Relaxed structures from a DFT study of atomic C adsorbed on N/Ti-terminated TiN(100)

They can include metastable forms and reference structures, such as a clean host or a free molecule. Learned potentials proposed many of the starting structures, and made any amorphous part.

A slab (CN48Ti48), relaxed in rev-vdW-DF2 with the first 48 atoms held:
97
Lattice="10.7848 0 0 -4.148 9.9552 0 0 0 22.5" pbc="T T F"
N 0.01 0 6
Ti 2.084 0.415 6
N 4.158 0.83 6
Ti 6.232 1.244 6
N 8.306 1.659 6
Ti -0.405 2.074 6
N 1.669 2.489 6
Ti 3.743 2.904 6
N 5.817 3.318 6
Ti 7.891 3.733 6
N -0.82 4.148 6
Ti 1.254 4.563 6
N 3.328 4.978 6
Ti 5.402 5.392 6
N 7.476 5.807 6
Ti -1.234 6.222 6
N 0.84 6.637 6
Ti 2.914 7.052 6
N 4.988 7.466 6
Ti 7.062 7.881 6
N -1.649 8.296 6
Ti 0.425 8.711 6
N 2.499 9.126 6
Ti 4.573 9.54 6
Ti 0.01 0 8.115
N 2.084 0.415 8.115
Ti 4.158 0.83 8.115
N 6.232 1.244 8.115
Ti 8.306 1.659 8.115
N -0.405 2.074 8.115
Ti 1.669 2.489 8.115
N 3.743 2.904 8.115
Ti 5.817 3.318 8.115
N 7.891 3.733 8.115
Ti -0.82 4.148 8.115
N 1.254 4.563 8.115
Ti 3.328 4.978 8.115
N 5.402 5.392 8.115
Ti 7.476 5.807 8.115
N -1.234 6.222 8.115
Ti 0.84 6.637 8.115
N 2.914 7.052 8.115
Ti 4.988 7.466 8.115
N 7.062 7.881 8.115
Ti -1.649 8.296 8.115
N 0.425 8.711 8.115
Ti 2.499 9.126 8.115
N 4.573 9.54 8.115
Ti 2.085 0.415 10.21
N 4.161 0.83 10.242
Ti 6.242 1.238 10.229
Ti -0.409 2.067 10.225
N 1.67 2.49 10.242
Ti 3.743 2.904 10.217
N 5.817 3.316 10.242
Ti 7.891 3.735 10.21
N -0.819 4.149 10.242
Ti 1.254 4.563 10.212
N 3.328 4.976 10.242
Ti 5.402 5.391 10.21
N 7.476 5.81 10.242
Ti -1.234 6.222 10.217
N 0.839 6.636 10.242
Ti 2.918 7.058 10.225
Ti 7.052 7.888 10.229
N -1.652 8.295 10.242
Ti 0.423 8.71 10.21
N 0.021 0.001 10.262
N 8.303 1.669 10.262
N 4.99 7.456 10.262
N 2.488 9.124 10.262
Ti 4.573 9.54 10.264
Ti 4.152 0.84 12.232
Ti 1.672 2.501 12.233
Ti 5.806 3.32 12.233
Ti -0.809 4.155 12.233
Ti 3.318 4.97 12.233
Ti 7.488 5.806 12.232
Ti 0.836 6.624 12.233
Ti -1.644 8.286 12.232
N 4.573 9.54 12.188
Ti 0.075 0.017 12.31
Ti 8.296 1.725 12.31
Ti 4.997 7.4 12.31
Ti 2.434 9.109 12.31
N 2.081 0.414 12.39
N 6.222 1.251 12.375
N -0.399 2.083 12.375
N 3.742 2.904 12.384
N 7.892 3.73 12.39
N 1.254 4.563 12.383
N 5.401 5.396 12.39
N -1.233 6.221 12.384
N 2.908 7.043 12.375
N 7.072 7.874 12.375
N 0.428 8.711 12.39
C 4.572 9.54 13.503

A slab (CN48Ti48), relaxed in rev-vdW-DF2 with the first 48 atoms held:
97
Lattice="10.7848 0 0 -4.148 9.9552 0 0 0 22.5" pbc="T T F"
N 0.01 0 6
Ti 2.084 0.415 6
N 4.158 0.83 6
Ti 6.232 1.244 6
N 8.306 1.659 6
Ti -0.405 2.074 6
N 1.669 2.489 6
Ti 3.743 2.904 6
N 5.817 3.318 6
Ti 7.891 3.733 6
N -0.82 4.148 6
Ti 1.254 4.563 6
N 3.328 4.978 6
Ti 5.402 5.392 6
N 7.476 5.807 6
Ti -1.234 6.222 6
N 0.84 6.637 6
Ti 2.914 7.052 6
N 4.988 7.466 6
Ti 7.062 7.881 6
N -1.649 8.296 6
Ti 0.425 8.711 6
N 2.499 9.126 6
Ti 4.573 9.54 6
Ti 0.01 0 8.115
N 2.084 0.415 8.115
Ti 4.158 0.83 8.115
N 6.232 1.244 8.115
Ti 8.306 1.659 8.115
N -0.405 2.074 8.115
Ti 1.669 2.489 8.115
N 3.743 2.904 8.115
Ti 5.817 3.318 8.115
N 7.891 3.733 8.115
Ti -0.82 4.148 8.115
N 1.254 4.563 8.115
Ti 3.328 4.978 8.115
N 5.402 5.392 8.115
Ti 7.476 5.807 8.115
N -1.234 6.222 8.115
Ti 0.84 6.637 8.115
N 2.914 7.052 8.115
Ti 4.988 7.466 8.115
N 7.062 7.881 8.115
Ti -1.649 8.296 8.115
N 0.425 8.711 8.115
Ti 2.499 9.126 8.115
N 4.573 9.54 8.115
Ti 2.088 0.422 10.221
N 4.158 0.83 10.245
Ti 6.228 1.237 10.222
N 8.305 1.664 10.244
Ti -0.403 2.09 10.216
N 1.668 2.489 10.242
Ti 3.738 2.897 10.222
Ti 7.887 3.776 10.235
Ti 1.24 4.555 10.216
N 3.333 4.979 10.245
Ti 5.444 5.405 10.235
N 7.476 5.807 10.225
Ti -1.276 6.209 10.235
N 0.836 6.636 10.244
Ti 2.926 7.059 10.216
Ti 7.065 7.838 10.235
Ti 0.43 8.717 10.222
N 2.5 9.125 10.242
Ti 4.57 9.525 10.216
N -4.137 9.951 10.244
N 5.818 3.319 10.258
N -0.825 4.152 10.256
N 4.993 7.463 10.257
N -1.65 8.295 10.258
Ti 0.01 0 12.233
Ti 4.158 0.83 12.242
Ti 8.306 1.66 12.233
Ti 1.665 2.491 12.238
Ti 3.328 4.977 12.233
Ti 0.84 6.637 12.233
Ti 2.503 9.123 12.238
Ti 5.815 3.316 12.257
N 7.899 3.681 12.345
Ti -0.821 4.15 12.258
N 5.352 5.379 12.346
N -1.183 6.235 12.345
Ti 4.99 7.465 12.258
N 7.054 7.933 12.345
Ti -1.648 8.299 12.257
N 2.082 0.417 12.384
N 6.234 1.242 12.384
N -0.408 2.076 12.38
N 3.74 2.905 12.384
N 1.251 4.565 12.38
N 2.917 7.05 12.38
N 0.428 8.71 12.384
N 4.576 9.538 12.38
Ti 7.477 5.807 12.549
C 7.478 5.808 14.461
